Relaxed surfaces of Er5Rh2Te2 (Cmce)

Miller indices refer to the conventional cell with roughly a = 15.5 Å, b = 7.7 Å, c = 7.7 Å. A slab's termination, or an adsorbate's site, needn't be the most stable one. Unless it was free, the lattice is the bulk crystal's, which may come from another functional.

A (100) slab (20 Er, 8 Rh and 8 Te atoms, net moment 2.9 μB), relaxed in r2SCAN+rVV10:
36
Lattice="7.5946 0 0 0 7.6065 0 0 0 29.4577" pbc="T T F"
Te 3.797 0 7.638
Te 0 3.803 7.638
Er 1.272 1.277 9.087
Er 5.069 2.526 9.087
Er 2.525 5.08 9.087
Er 6.323 6.33 9.087
Er 3.797 0 10.881
Rh 6.557 1.045 10.873
Rh 2.759 2.759 10.873
Er 0 3.803 10.881
Rh 4.835 4.848 10.873
Rh 1.038 6.562 10.873
Er 1.212 1.219 12.682
Er 5.009 2.584 12.682
Er 2.586 5.023 12.682
Er 6.383 6.387 12.682
Te 3.797 0 14.112
Te 0 3.803 14.112
Te 0 0 15.346
Te 3.797 3.803 15.346
Er 2.586 1.219 16.776
Er 6.383 2.584 16.776
Er 1.212 5.023 16.776
Er 5.009 6.387 16.776
Er 0 0 18.576
Rh 4.835 1.045 18.585
Rh 1.038 2.759 18.585
Er 3.797 3.803 18.576
Rh 6.557 4.848 18.585
Rh 2.759 6.562 18.585
Er 2.525 1.277 20.37
Er 6.323 2.526 20.37
Er 1.272 5.08 20.37
Er 5.069 6.33 20.37
Te 0 0 21.82
Te 3.797 3.803 21.82
